Relaxed crystal structures

Cs2MnCl4F2 (I4/mmm), relaxed in r2SCAN+rVV10:
{"group": "I4/mmm", "cell": {"a": 6.775, "c": 10.295}, "sites": [["Cs", "4d", 0, 0.5, 0.25], ["Mn", "2a", 0, 0, 0], ["Cl", "8h", 0.2383, 0.2383, 0], ["F", "4e", 0, 0, 0.1755]]}

CsMn3FeAs3 (Pmm2), relaxed in r2SCAN+rVV10:
{"group": "Pmm2", "cell": {"a": 4.052, "b": 4.238, "c": 10.408}, "sites": [["Cs", "1a", 0, 0, 0], ["Fe", "1b", 0, 0.5, 0.3658], ["Mn", "1c", 0.5, 0, 0.3498], ["Mn", "1b", 0, 0.5, 0.6339], ["Mn", "1c", 0.5, 0, 0.6551], ["As", "1a", 0, 0, 0.4965], ["As", "1d", 0.5, 0.5, 0.229], ["As", "1d", 0.5, 0.5, 0.7785]]}

Cs2MnFeAs2 (P-4m2), relaxed in r2SCAN+rVV10:
{"group": "P-4m2", "cell": {"a": 4.261, "c": 8.994}, "sites": [["Mn", "1a", 0, 0, 0], ["Fe", "1b", 0.5, 0.5, 0], ["As", "2g", 0, 0.5, 0.1505], ["Cs", "2g", 0, 0.5, 0.651]]}

Cs2Mn3Te4 (C222), relaxed in r2SCAN+rVV10:
{"group": "C222", "cell": {"a": 15.399, "b": 6.352, "c": 6.35}, "sites": [["Cs", "4k", 0.25, 0.25, 0.7516], ["Mn", "2b", 0, 0.5, 0], ["Mn", "2c", 0.5, 0, 0.5], ["Mn", "2d", 0, 0, 0.5], ["Te", "8l", 0.1012, 0.2537, 0.2539]]}

Cs2Mn7As4Te2 (Cmm2), relaxed in r2SCAN+rVV10:
{"group": "Cmm2", "cell": {"a": 8.557, "b": 8.467, "c": 10.663}, "sites": [["Cs", "4d", 0.2527, 0, 0], ["Mn", "2a", 0, 0, 0.344], ["Mn", "2b", 0, 0.5, 0.3337], ["Mn", "4c", 0.25, 0.25, 0.3336], ["Mn", "2b", 0, 0.5, 0.6185], ["Mn", "4c", 0.25, 0.25, 0.6136], ["As", "4e", 0, 0.2458, 0.2082], ["As", "4d", 0.2579, 0, 0.477], ["Te", "4e", 0, 0.2464, 0.7667]]}

Cs2Mn7As4Te2 (Fmm2), relaxed in r2SCAN+rVV10:
{"group": "Fmm2", "cell": {"a": 8.555, "b": 8.468, "c": 21.329}, "sites": [["Cs", "8d", 0.2489, 0, 0], ["Mn", "4a", 0, 0, 0.172], ["Mn", "4a", 0, 0, 0.6668], ["Mn", "8b", 0.25, 0.25, 0.1668], ["Mn", "4a", 0, 0, 0.8092], ["Mn", "8b", 0.25, 0.25, 0.3068], ["As", "8c", 0, 0.246, 0.1041], ["As", "8d", 0.2578, 0, 0.2385], ["Te", "8c", 0, 0.2467, 0.3834]]}

Cs2Mn7Sb4Te2 (Cmm2), relaxed in r2SCAN+rVV10:
{"group": "Cmm2", "cell": {"a": 8.872, "b": 8.968, "c": 11.048}, "sites": [["Cs", "4d", 0.2495, 0, 0], ["Mn", "2a", 0, 0, 0.3455], ["Mn", "2b", 0, 0.5, 0.3503], ["Mn", "4c", 0.25, 0.25, 0.3496], ["Mn", "2b", 0, 0.5, 0.6454], ["Mn", "4c", 0.25, 0.25, 0.6435], ["Sb", "4e", 0, 0.2506, 0.2079], ["Sb", "4d", 0.2477, 0, 0.5006], ["Te", "4e", 0, 0.2538, 0.7846]]}

Cs2Mn7As4Te2 (Pmm2), relaxed in r2SCAN+rVV10:
{"group": "Pmm2", "cell": {"a": 4.253, "b": 8.461, "c": 10.744}, "sites": [["Cs", "1c", 0.5, 0, 0.0056], ["Cs", "1d", 0.5, 0.5, 0], ["Mn", "1a", 0, 0, 0.337], ["Mn", "1b", 0, 0.5, 0.3376], ["Mn", "2h", 0.5, 0.2455, 0.335], ["Mn", "1b", 0, 0.5, 0.6266], ["Mn", "2h", 0.5, 0.2334, 0.6138], ["As", "2g", 0, 0.2534, 0.2087], ["As", "1c", 0.5, 0, 0.4691], ["As", "1d", 0.5, 0.5, 0.4858], ["Te", "2g", 0, 0.243, 0.7687]]}
